Relaxed point defects in Pt3Au2 (R-3m)

Each is one defect in a periodic cell, named by the atoms that it adds and removes. Nearby atoms may have rearranged, and its site needn't be the most stable one. Unless it was free, the lattice is the bulk crystal's, which may come from another functional.

One interstitial B atom (Au26BPt39), relaxed in r2SCAN with the lattice free:
66
Lattice="9.8912 2.4474 0 -16.9564 4.8949 0 -28.2607 8.1582 11.7398" pbc="T T T"
Au -9.887 4.06 2.343
Au -7.066 4.069 2.342
Au -19.797 6.531 2.343
Au -16.947 6.527 2.342
Au -11.309 6.53 2.342
Au -8.477 6.524 2.349
Au -5.638 6.535 2.343
Au -12.706 4.076 2.367
Au -4.242 4.086 2.367
Au -1.417 4.068 2.367
Au 1.413 4.069 2.354
Au -22.613 6.53 2.354
Au -14.121 6.527 2.354
Pt -15.514 5.729 4.715
Pt -12.722 5.715 4.724
Pt -9.958 5.663 4.667
Pt -6.99 5.672 4.667
Pt -4.221 5.722 4.727
Pt -18.373 5.79 4.667
Pt -25.429 8.121 4.715
Pt -22.61 8.147 4.724
Pt -19.801 8.163 4.727
Pt -16.946 8.158 4.724
Pt -14.129 8.156 4.724
Pt -11.335 8.17 4.715
Pt -18.365 10.583 4.727
B -8.477 6.524 5.867
Pt -24.001 7.333 7.006
Pt -21.191 7.349 7.009
Pt -12.732 7.327 7.006
Pt -18.372 7.375 7.019
Pt -15.545 7.361 7.006
Pt -31.079 9.781 7.009
Pt -28.288 9.767 7.019
Pt -22.575 9.773 7.019
Pt -19.781 9.788 7.01
Pt -16.964 9.785 7.009
Pt -9.963 7.377 7.066
Pt -25.428 9.706 7.066
Pt -33.843 9.833 7.066
Au -29.68 8.969 9.379
Au -26.854 8.97 9.391
Au -24.005 8.966 9.391
Au -21.188 8.966 9.379
Au -18.366 8.98 9.379
Au -15.537 8.98 9.366
Au -12.711 8.963 9.366
Au -36.735 11.427 9.391
Au -33.914 11.436 9.391
Au -31.095 11.42 9.366
Au -28.272 11.409 9.391
Au -25.433 11.419 9.384
Au -22.601 11.413 9.391
Pt -35.326 10.602 11.737
Pt -32.502 10.61 11.736
Pt -29.68 10.604 11.737
Pt -26.845 10.602 11.737
Pt -24.02 10.605 11.737
Pt -21.194 10.601 11.737
Pt -18.37 10.604 11.737
Pt -39.56 13.044 11.737
Pt -28.264 13.045 11.736
Pt -42.382 13.05 11.736
Pt -36.736 13.052 11.737
Pt -33.907 13.057 11.737
Pt -31.085 13.051 11.737
